Relaxed surfaces of Ba2ZnO3 (C2/c)

Miller indices refer to the conventional cell with roughly a = 5.8 Å, b = 11.4 Å, c = 12.6 Å, beta = 93.6°. A slab's termination, or an adsorbate's site, needn't be the most stable one. Unless it was free, the lattice is the bulk crystal's, which may come from another functional.

A (011) slab (24 Ba, 36 O and 12 Zn atoms), relaxed in r2SCAN:
72
Lattice="5.8492 0 0 0.7227 16.9479 0 0 0 30.0293" pbc="T T F"
O 5.502 0.806 8.18
Zn 4.418 2.282 8.324
O 2.763 1.549 9.009
O 4.635 3.951 9.168
Ba 4.7 15.966 9.226
Zn 1.102 0.626 9.415
Ba 1.42 3.796 9.493
O 2.01 15.645 9.813
O 1.281 6.435 10.269
Ba 1.758 13.275 10.363
Ba 4.41 6.107 10.493
O 5.126 13.519 10.542
Ba 1.372 8.852 10.979
O 0.796 1.741 11.176
Ba 4.033 2.107 11.339
O 4.652 8.776 11.35
O 4.642 16.506 11.904
Ba 4.475 11.282 12.046
O 2.791 4.562 12.107
Zn 1.478 6.015 12.171
Zn 4.719 14.558 12.159
Ba 1.77 16.257 12.331
O 1.24 11.343 12.363
O 3.021 13.771 12.8
O 5.648 5.356 12.935
O 1.761 7.697 13.247
Ba 1.116 2.894 13.499
Zn 1.428 12.938 13.586
Zn 4.033 4.496 13.66
O 5.966 14.438 13.73
Ba 4.394 7.779 13.771
O 4.19 2.535 13.941
O 4.275 10.417 14.513
Ba 4.722 16.923 14.586
O 1.435 0.429 14.727
Ba 1.505 9.945 14.724
O 3.691 5.524 15.302
Ba 4.344 12.956 15.305
Ba 1.127 5.979 15.443
O 1.574 12.485 15.516
O 0.937 3.418 16.088
O 5.733 8.463 16.299
Ba 1.456 15.122 16.259
Zn 1.093 1.457 16.369
Zn 4.422 9.963 16.443
Ba 4.011 3.06 16.53
O 4.088 15.205 16.783
O 5.328 0.597 17.095
O 2.829 9.13 17.229
Ba 4.08 6.645 17.698
O 4.61 11.559 17.667
O 2.335 1.392 17.923
Zn 1.131 8.344 17.87
Zn 4.371 16.886 17.858
Ba 1.374 11.62 17.983
O 1.207 6.396 18.125
Ba 1.093 3.846 18.69
O 1.198 14.126 18.679
O 4.33 4.212 18.853
Ba 4.477 14.049 19.05
O 0.724 9.382 19.487
Ba 1.44 16.794 19.536
Ba 4.092 9.626 19.666
O 4.568 16.466 19.76
O 3.839 7.256 20.216
Ba 3.706 2.158 20.536
Zn 4.025 5.328 20.615
Ba 1.149 6.935 20.804
O 0.492 2.002 20.862
O 2.364 4.405 21.02
Zn 0.709 3.672 21.705
O 5.474 5.148 21.849

A (134) slab (40 Ba, 60 O and 20 Zn atoms), relaxed in r2SCAN:
120
Lattice="10.4558 0 0 -0.6721 18.1651 0 0 0 27.1066" pbc="T T F"
Ba 2.284 13.815 8.173
Zn 9.186 14.408 8.276
O 0.26 15.621 8.308
O 3.412 11.534 8.408
Zn 1.477 17.074 8.531
O 7.623 15.369 8.593
Ba 5.325 17.131 8.638
Ba 4.516 9.219 8.76
O 1.406 0.567 8.925
O -0.443 12.825 8.871
Ba 7.713 3.019 8.982
O 3.066 16.227 9.149
O 3.278 3.793 9.246
Ba 8.961 17.599 9.425
O 5.706 1.28 9.508
Ba 1.023 3.228 9.616
O 9.057 4.978 9.745
Ba 1.098 10.792 9.727
O 6.09 7.266 9.75
O 2.456 8.454 10.01
Zn 4.732 2.931 10.058
Zn 4.274 12.123 10.054
Ba 7.961 11.769 10.209
Zn 7.308 5.859 10.329
Ba 3.772 6.056 10.317
O 9.295 9.566 10.447
Zn 6.987 14.845 10.402
O 6.268 4.139 10.547
O 5.635 13.444 10.507
Ba -0.097 7.128 10.652
O 2.554 13.069 10.723
O 8.925 1.59 10.865
O 5.104 10.514 10.928
O 6.245 16.631 10.937
Ba 0.243 14.645 10.981
Ba 2.909 0.493 11.107
O 1.509 5.024 11.634
Ba 3.935 15.241 11.642
O -0.321 17.122 11.636
O 8.301 14.03 11.711
Ba 6.722 8.548 11.889
Ba 6.553 1.03 11.955
O 4.209 2.549 12.026
Zn 10.186 0.789 12.208
O 1.201 2.06 12.307
O 7.918 6.248 12.257
Zn 9.786 9.835 12.315
Ba 9.234 3.982 12.408
Ba 3.104 9.396 12.427
O 0.728 11.252 12.425
Zn 2.504 3.549 12.518
Zn 2.152 12.583 12.632
O 4.398 7.1 12.724
O 8.158 10.729 13.031
Ba 5.843 12.372 12.97
Ba 5.626 4.728 13.112
O 0.158 8.27 13.155
Ba 7.697 16.303 13.185
O 3.276 17.413 13.222
O 1.42 14.344 13.264
O 5.307 14.875 13.843
O 3.452 11.806 13.885
Ba 9.486 12.916 13.921
O 7.242 2.785 13.952
Ba 1.774 6.327 13.994
O 9.697 0.325 14.076
Ba 0.884 16.848 14.136
O 3.001 3.954 14.382
Zn 4.576 16.636 14.475
Zn 4.896 7.505 14.588
Ba 4.295 1.659 14.68
Ba 8.622 7.073 14.699
O 5.999 17.968 14.681
Zn 8.07 1.22 14.791
O 9.938 4.806 14.849
O 6.199 8.994 14.799
Zn 7.669 10.265 14.899
O 3.191 8.505 15.08
Ba 0.678 2.506 15.217
Ba 0.847 10.024 15.151
O 8.882 15.189 15.396
O 5.891 6.031 15.472
O 7.049 12.098 15.47
Ba 2.792 13.979 15.465
Ba 4.491 10.561 16
Ba 6.484 14.574 16.126
O 2.296 0.54 16.179
O 8.93 9.464 16.241
O 0.483 12.588 16.17
O 4.174 16.151 16.383
Ba 7.497 3.927 16.454
O 1.132 6.916 16.56
O 1.093 15.776 16.6
O 8.561 1.488 16.659
Zn -0.259 14.375 16.705
Ba 3.628 4.999 16.789
Zn 0.091 5.196 16.778
Ba 9.223 17.45 16.898
Zn 2.668 8.123 17.048
O 4.944 2.6 17.097
Zn 2.454 17.096 17.053
Ba 6.302 0.262 17.379
O 1.31 3.789 17.356
O 8.799 6.077 17.362
Ba 6.376 7.827 17.49
O 1.694 9.775 17.598
Ba 8.222 11.621 17.682
O 4.122 7.262 17.86
O 3.662 12.993 17.957
Ba 10.143 8.035 18.125
O 5.994 10.488 18.181
O 7.171 16.395 18.235
Ba 2.884 1.835 18.347
Ba 1.402 12.089 18.469
O 9.56 13.85 18.514
Zn 5.251 12.146 18.576
O 3.316 17.686 18.698
O 6.468 13.599 18.799
Zn 7.997 14.812 18.83
Ba 4.443 15.404 18.933

A (001) slab (8 Ba, 12 O and 4 Zn atoms), relaxed in r2SCAN:
24
Lattice="5.8492 0 0 2.9246 5.6872 0 0 0 27.479" pbc="T T F"
O 0.694 1.294 8.088
Ba 4.065 1.361 8.412
O 4.345 3.695 9.268
Zn 3.99 5.627 9.398
Ba 6.932 3.32 9.484
O 8.176 5.679 10.54
O 2.375 1.063 10.565
Zn 6.568 5.674 11.658
Ba 3.68 3.365 11.853
O 6.306 3.735 12.08
Ba 0.732 1.162 12.777
O 3.812 1.107 13.286
O 3.517 4.58 14.193
Ba 6.597 4.525 14.702
O 1.023 1.952 15.399
Ba 3.649 2.322 15.626
Zn 0.761 0.013 15.821
O 5.001 0.008 16.939
O 4.953 4.624 16.914
Ba 6.245 2.367 17.995
Zn 3.338 0.06 18.081
O 2.984 1.992 18.211
Ba 3.263 4.326 19.067
O 6.635 4.393 19.391

A (101) slab (32 Ba, 48 O and 16 Zn atoms), relaxed in r2SCAN with the first 36 atoms held:
96
Lattice="11.3744 0 0 0 14.179 0 0 0 25.6614" pbc="T T F"
Ba 4.507 5.58 11.099
Ba 1.18 12.67 11.099
O 1.066 1.2 11.535
O 5.653 1.2 11.535
O 10.254 5.21 11.471
O 0.034 8.289 11.535
O 4.621 8.289 11.535
O 6.808 12.3 11.471
O 6.808 4.278 11.599
O 10.254 11.368 11.599
Ba 1.18 3.909 11.971
Ba 4.507 10.998 11.971
Ba 9.042 3.038 12.411
Ba 8.02 10.128 12.411
Zn 5.668 2.922 12.491
Zn 0.019 10.011 12.491
O 3.751 3.403 12.578
O 1.937 10.492 12.578
O 9.438 0.352 13.083
O 7.624 7.442 13.083
Zn 11.355 0.833 13.171
Zn 5.707 7.923 13.171
Ba 3.355 0.716 13.25
Ba 2.333 7.806 13.25
Ba 10.194 6.936 13.69
Ba 6.867 14.025 13.69
O 6.754 2.555 14.126
O 11.34 2.555 14.126
O 4.567 6.566 14.063
O 5.721 9.645 14.126
O 10.308 9.645 14.126
O 1.121 13.655 14.063
O 1.121 5.634 14.19
O 4.567 12.724 14.19
Ba 6.867 5.264 14.562
Ba 10.194 12.354 14.562
Ba 2.264 5.276 8.329
Zn 5.788 5.322 8.348
Ba 3.424 12.365 8.329
Zn 11.273 12.411 8.348
O 7.568 4.777 8.478
O 9.493 11.867 8.478
Ba 10.079 4.333 8.638
Ba 6.982 11.422 8.638
O 11.274 6.674 8.688
O 5.788 13.764 8.688
O 4.926 6.955 8.834
O 0.761 14.045 8.834
O 4.504 3.889 8.852
O 1.183 10.979 8.852
O 1.096 3.194 9.184
O 4.591 10.283 9.184
Ba 6.795 2.412 9.341
Ba 10.266 9.502 9.341
Zn 0.058 1.537 9.724
Zn 5.629 8.627 9.724
Ba 3.192 1.71 9.77
Ba 2.495 8.8 9.77
O 9.519 1.991 9.926
O 7.543 9.08 9.926
Zn 0.124 6.558 10.605
Zn 5.563 13.648 10.605
O 2.067 6.138 10.733
Ba 7.988 6.448 10.661
O 3.62 13.227 10.733
Ba 9.073 13.537 10.661
O 9.307 4.707 14.929
O 7.754 11.796 14.929
Ba 3.386 4.396 15.001
Ba 2.301 11.486 15.001
Zn 11.25 4.286 15.057
Zn 5.812 11.376 15.057
O 3.832 1.764 15.735
O 1.855 8.853 15.735
Ba 8.879 2.044 15.892
Zn 5.745 2.218 15.938
Ba 8.182 9.134 15.892
Zn 11.316 9.307 15.938
Ba 1.108 1.343 16.321
Ba 4.579 8.432 16.321
O 6.783 0.561 16.477
O 10.279 7.65 16.477
O 6.448 3.889 16.827
O 6.87 6.955 16.81
O 10.614 10.979 16.827
O 10.191 14.044 16.81
O 0.1 4.17 16.974
Ba 1.295 6.512 17.023
O 5.587 11.26 16.974
Ba 4.392 13.601 17.023
O 3.806 6.067 17.183
O 1.881 13.156 17.183
Zn 5.586 5.523 17.313
Ba 9.111 5.569 17.332
Zn 0.101 12.612 17.313
Ba 7.951 12.658 17.332

A (133) slab (40 Ba, 60 O and 20 Zn atoms), relaxed in r2SCAN:
120
Lattice="10.4558 0 0 4.8754 16.0191 0 0 0 29.6323" pbc="T T F"
O 5.03 11.671 8.456
Ba 6.583 9.878 9.053
Ba 2.685 1.925 9.333
Ba 13.433 10.902 9.353
O 11.207 12.59 9.434
Ba 5.706 13.783 9.41
O 8.702 2.983 9.471
Zn 9.875 11.223 9.609
Zn 12.373 14.073 9.551
O 8.177 11.985 9.738
O 11.59 15.752 9.677
O 4.239 3.899 9.921
Ba 6.476 2.324 9.953
O 7.612 7.486 9.985
O 4.281 8.672 10.039
O 0.737 0.556 10.105
Ba 9.086 5.369 10.194
Zn 10.146 2.193 10.361
O 1.139 3.678 10.41
Ba 9.4 14.512 10.364
O 10.716 9.799 10.467
Zn 2.681 4.709 10.619
Ba 5.458 6.39 10.564
O 13.866 13.478 10.569
O 3.905 0.884 11.471
Ba 12.302 8.099 11.53
Zn 7.688 11.98 11.698
O 7.122 4.479 11.804
Zn 4.879 9.259 11.799
O 6.354 10.553 11.803
Ba 13.253 15.877 11.821
Ba 8.66 8.826 11.853
O 6.954 13.808 11.87
O 2.972 5.717 12.169
Ba 11.429 11.921 12.22
O 3.247 10.283 12.328
O 9.727 2.078 12.401
O 10.033 6.613 12.406
Ba 1.564 0.368 12.549
O 10.73 14.442 12.594
O 6.636 1.64 12.829
Zn 8.027 3.065 12.832
Ba 4.466 3.357 12.789
Ba 4.62 12.561 12.774
Zn 5.223 0.274 12.881
O 5.638 7.825 12.952
Ba 11.096 4.297 13.144
O 8.988 11.448 13.099
Ba 7.329 6.027 13.934
O 14.381 14.919 14.028
O 2.323 2.506 14.232
Zn 10.487 7.244 14.237
O 11.866 8.669 14.151
Zn 13.254 10.08 14.251
Ba 8.353 13.813 14.266
Ba 3.709 6.928 14.445
Ba 6.502 9.911 14.527
O 12.472 11.877 14.615
O 8.484 3.669 14.679
O 4.759 0.176 14.818
O 8.827 8.177 14.814
O 5.103 4.684 14.953
O 5.99 12.496 15.017
Ba 11.96 14.461 15.105
Ba 9.877 1.426 15.187
Zn 3.099 1.11 15.395
O 11.264 5.848 15.4
Ba 10.109 10.559 15.367
Zn 5.208 14.293 15.381
O 6.596 15.703 15.482
O 4.081 9.454 15.605
Ba 6.257 2.327 15.698
Ba 2.491 4.057 16.488
O 9.474 12.924 16.533
O 7.949 0.528 16.681
Ba 9.12 4.997 16.843
Zn 5.56 5.289 16.8
O 6.95 6.714 16.804
Zn 8.363 8.08 16.751
Ba 13.842 11.811 16.858
O 7.732 9.931 17.038
Ba 12.023 7.986 17.084
O 3.553 1.741 17.226
O 3.86 6.276 17.231
O 4.759 14.089 17.304
Ba 7.033 12.452 17.412
O 10.615 2.637 17.463
O 6.465 3.874 17.829
Ba 5.209 8.495 17.811
O 11.508 10.565 17.762
O 12.108 13.82 17.829
Zn 13.583 15.114 17.834
Ba 9.802 15.547 17.779
Zn 10.774 12.393 17.934
Ba 1.284 0.255 18.103
O 9.681 7.47 18.161
Zn 10.906 3.644 19.013
Ba 8.129 1.964 19.068
O 4.596 10.895 19.063
O 1.992 4.676 19.222
O 7.746 14.574 19.165
Zn 3.441 6.16 19.271
Ba 9.062 9.861 19.268
Ba 4.5 2.985 19.438
O 2.394 7.797 19.527
O 5.974 0.868 19.647
O 14.181 15.701 19.594
O 9.348 4.455 19.711
Ba 7.11 6.03 19.679
O 10.285 12.388 19.894
O 6.871 8.621 19.955
Zn 8.587 13.15 20.024
Zn 6.089 10.3 20.082
O 4.884 5.371 20.162
Ba 12.756 10.59 20.222
O 7.255 11.783 20.198
Ba 10.901 6.429 20.299
Ba 5.029 13.471 20.279
Ba 11.879 14.495 20.579
O 13.432 12.701 21.177

A (111) slab (24 Ba, 36 O and 12 Zn atoms), relaxed in r2SCAN:
72
Lattice="6.3951 0 0 3.0055 13.8568 0 0 0 29.3145" pbc="T T F"
Zn 4.529 2.438 8.265
Ba 3.132 13.578 8.336
O 3.532 4.017 8.43
O 4.958 11.697 8.617
O 3.911 0.723 8.776
O 6.341 2.299 8.821
Ba 2.361 6.349 8.802
Ba 6.841 9.929 8.896
O 6.325 7.343 9.203
Zn 6.076 12.989 9.517
O 2.945 8.702 9.568
Ba 5.58 4.859 9.781
Ba 2.095 2.508 10.165
Zn 4.704 8.05 10.188
O 7.691 12.114 10.317
O 4.506 13.759 10.621
Ba 3.642 11.017 10.89
O 4.015 6.478 11.169
Ba 5.24 0.912 11.344
O 1.386 4.92 11.259
O 5.697 9.358 11.346
O 4.273 3.298 11.741
Ba 7.683 7.644 11.782
Zn 3.189 4.919 12.047
Zn 1.866 0.132 12.563
Ba 6.796 11.326 12.8
O 0.795 1.759 12.973
O 2.405 9.549 13.133
O 3.697 0.174 13.349
Ba 6.197 4.18 13.382
O 4.142 12.367 13.398
Ba 4.413 7.801 13.595
O 3.562 5.234 13.971
O 6.805 6.768 14.184
Zn 3.408 10.789 14.291
Ba 2.919 2.604 14.366
Ba 5.897 0.283 14.948
Zn 2.019 5.955 15.023
O 5.016 9.976 15.13
O 8.26 11.51 15.343
Ba 7.409 8.943 15.72
O 1.285 4.377 15.917
Ba 5.625 12.564 15.932
O 5.119 2.713 15.966
O 3.022 7.195 16.182
O 1.626 1.128 16.341
Ba 5.025 5.418 16.515
Zn 6.95 2.755 16.751
Zn 8.632 11.825 17.267
Ba 4.139 9.1 17.533
O 7.549 13.446 17.574
Ba 3.576 1.975 17.97
O 6.125 7.386 17.968
O 7.807 10.265 18.145
O 4.04 11.824 18.056
Ba 1.784 5.727 18.424
O 0.92 2.985 18.694
O 4.13 4.63 18.998
Ba 0.326 0.379 19.15
Zn 7.117 8.694 19.126
Ba 6.242 11.885 19.533
O 2.481 8.042 19.747
Zn 5.746 3.755 19.798
O 5.497 9.401 20.111
Ba 4.981 6.815 20.418
O 2.475 0.588 20.494
O 4.905 2.164 20.539
Ba 3.066 10.394 20.512
O 6.864 5.047 20.697
O 8.29 12.727 20.884
Zn 4.287 0.449 21.05
Ba 2.295 3.166 20.979

A (135) slab (48 Ba, 72 O and 24 Zn atoms), relaxed in r2SCAN:
144
Lattice="10.4558 0 0 4.2361 20.5808 0 0 0 29.0276" pbc="T T F"
Ba 7.39 15.622 8.13
O 8.078 13.324 8.206
Zn 3.632 16.123 8.294
O 5.209 17.258 8.475
O 12.531 17.07 8.692
O 4.347 14.444 8.768
Zn 6.348 18.738 8.849
Ba 10.229 18.824 8.939
Ba 5.932 12.567 9.316
O 7.973 17.934 9.447
O 5.597 20.345 9.408
Ba 7.71 2.215 9.711
Zn 9.167 13.48 9.764
Ba 13.84 19.16 9.814
O 3.803 10.91 9.866
Ba 12.749 13.246 9.904
O 5.735 0.441 10.041
O 3.277 2.944 10.035
Ba 4.578 8.383 10.142
O 10.485 14.894 10.27
Ba 1.029 2.334 10.359
Zn 11.842 16.303 10.396
O 7.398 14.567 10.628
O 9.063 4.075 10.683
Zn 4.724 1.997 10.762
O 9.978 11.979 10.759
O 6.114 6.371 10.915
Ba 5.114 16.062 10.998
Ba 11.595 9.929 11.202
O 11.124 18.027 11.161
Ba 3.792 5.076 11.34
O 2.508 7.535 11.267
O 6.245 3.18 11.368
Zn 7.318 4.895 11.352
O 8.907 0.569 11.454
O 13.126 15.354 11.63
Ba 7.119 20.019 11.573
Ba 8.822 16.575 11.713
Ba 10.399 6.113 11.777
O 9.434 8.566 11.823
Zn 4.262 11.12 11.756
Ba 8.101 10.755 11.972
O 4.591 18.458 11.959
O 5.673 12.47 12.066
Zn 7.038 13.845 12.437
O 1.532 3.91 12.547
O 5.109 9.461 12.452
O 2.586 11.934 12.453
Ba 10.777 20.482 12.454
O 4.199 1.397 12.673
Ba 10.729 13.639 12.736
Zn 14.398 20.207 12.713
O 1.171 0.894 12.945
Ba 9.232 2.797 13.211
Ba 6.718 7.387 13.203
Zn 2.503 2.34 13.28
O 7.905 5.066 13.311
O 6.29 15.521 13.253
Ba 12.525 17.421 13.391
O 8.132 18.55 13.545
O 8.306 12.889 13.631
Zn 9.844 8.6 13.728
Ba 3.89 14.016 13.678
O 4.404 5.864 13.848
Ba 3.105 8.19 13.788
O 10.164 15.977 13.924
Ba 5.614 3.454 13.991
O 11.227 9.995 13.997
Zn 12.626 11.316 14.321
O 10.631 6.951 14.407
Ba 5.755 17.876 14.383
O 8.208 9.445 14.513
O 13.884 19.539 14.515
O 7.225 1.452 14.621
Ba 5.881 11.108 14.644
Zn 9.465 17.668 14.707
Ba 1.785 4.949 15.036
O 10.865 18.989 15.031
O 11.928 13.007 15.103
Ba 4.294 0.213 15.239
O 2.995 2.539 15.179
Ba 7.746 14.967 15.35
Zn 12.248 20.384 15.3
O 3.329 16.095 15.396
O 3.504 10.434 15.483
Ba 9.567 11.563 15.637
O 9.95 3.337 15.717
Zn 4.896 6.063 15.748
Ba 0.681 1.016 15.824
Ba 8.624 5.605 15.816
O 5.346 13.462 15.775
O 6.229 7.509 16.083
Zn 7.694 8.776 16.314
Ba 11.363 15.344 16.291
O 3.201 7.006 16.355
O 5.868 4.493 16.48
Ba 11.315 8.502 16.574
Zn 4.598 15.139 16.59
O 9.05 17.05 16.574
O 6.527 19.523 16.576
O 5.963 16.514 16.962
O 7.045 10.526 17.069
Ba 13.991 18.229 17.055
O 12.658 20.418 17.204
Ba 7.457 2.289 17.25
Ba 2.814 12.409 17.314
Zn 7.374 17.864 17.271
O 8.966 13.63 17.398
Ba 4.517 8.965 17.455
O 8.949 7.834 17.573
Ba 3.608 3.327 17.688
Zn 10.537 3.507 17.675
O 1.155 5.223 17.66
O 4.892 0.868 17.761
Ba 10.496 19.055 17.826
O 10.967 10.957 17.866
Ba 6.522 12.922 18.03
O 1.286 2.032 18.112
O 8.793 4.328 18.344
Zn 2.676 6.406 18.265
O 12.114 17.004 18.268
O 4.238 14.417 18.4
Zn 10.25 12.68 18.632
Ba 6.371 6.069 18.668
O 11.606 14.09 18.758
Ba 2.822 0.02 18.886
O 4.123 5.459 18.993
O 1.665 7.962 18.986
Ba 9.343 15.738 19.124
Ba 8.251 9.824 19.213
O 7.833 18.073 19.162
Ba 10.146 6.188 19.317
Zn 12.925 15.504 19.263
O 6.039 8.639 19.619
O 3.662 11.05 19.581
Ba 5.703 16.417 19.711
Ba 11.862 10.16 20.089
Zn 5.288 10.246 20.178
O 9.56 11.914 20.336
O 7.289 14.54 20.26
O 6.427 11.725 20.553
Zn 8.003 12.861 20.734
O 3.557 15.659 20.822
Ba 4.246 13.361 20.897

A (112) slab (24 Ba, 36 O and 12 Zn atoms), relaxed in r2SCAN:
72
Lattice="6.3951 0 0 -0.7147 16.7294 0 0 0 27.4191" pbc="T T F"
Ba 5.798 3.061 7.988
O 6.013 5.442 8.152
Ba 4.58 15.554 8.367
Ba 0.471 7.725 8.611
O 5.037 9.66 8.875
Ba 3.128 11.211 9.179
O 4.411 0.784 9.268
Zn 4.474 5.683 9.324
O 2.79 6.604 9.308
O 1.312 2.408 9.513
O 3.193 13.937 9.653
Zn 1.299 14.012 9.655
O 4.355 3.774 9.906
Zn 3.181 2.196 9.966
O 0.644 12.292 10.017
O 0.061 15.386 10.001
Zn -0.262 10.543 10.171
Ba 1.322 4.877 10.558
O 1.346 9.548 10.735
O 5.675 6.578 10.899
Ba 3.668 8.248 11.024
Ba 6.182 1.248 11.219
O 4.544 11.028 11.454
Ba 5.174 13.593 11.657
Ba 2.205 16.165 11.723
O 3.518 1.892 12.004
Ba 4.429 4.507 12.495
Ba 1.862 11.652 12.459
O 2.393 6.293 12.663
O 0.363 3.252 12.827
Ba 0.405 7.956 12.803
O 0.897 14.016 13.173
O 4.381 15.65 13.248
Zn 2.036 2.321 13.268
Zn 4.888 10.663 13.395
O 1.397 0.456 13.616
O 4.029 8.961 13.803
Zn -0.176 15.483 14.024
Zn 3.39 7.096 14.151
O 0.331 10.496 14.171
O 3.814 12.13 14.246
Ba 5.021 1.46 14.616
O 5.063 6.164 14.592
O 3.034 3.123 14.756
Ba 0.997 4.909 14.924
Ba 2.849 14.494 14.96
O 1.908 7.525 15.415
Ba 2.507 9.981 15.696
Ba -0.462 12.553 15.762
O 0.167 15.118 15.965
Ba 5.639 8.168 16.2
Ba 1.759 1.168 16.395
O 6.146 2.838 16.52
O 3.365 16.598 16.684
Ba 4.104 4.539 16.861
Zn 4.974 15.603 17.248
O 4.651 10.76 17.418
O 4.068 13.854 17.402
O 1.071 5.643 17.513
Zn 2.245 7.22 17.453
Zn 3.412 12.133 17.764
O 1.519 12.208 17.766
O 4.114 7.008 17.906
O 2.636 2.812 18.111
Zn 0.952 3.733 18.095
O 1.015 8.632 18.151
Ba 1.583 14.934 18.24
O -0.326 16.486 18.544
Ba 4.955 1.691 18.808
Ba 0.132 10.592 19.052
O 5.809 3.974 19.267
Ba 6.023 6.355 19.431
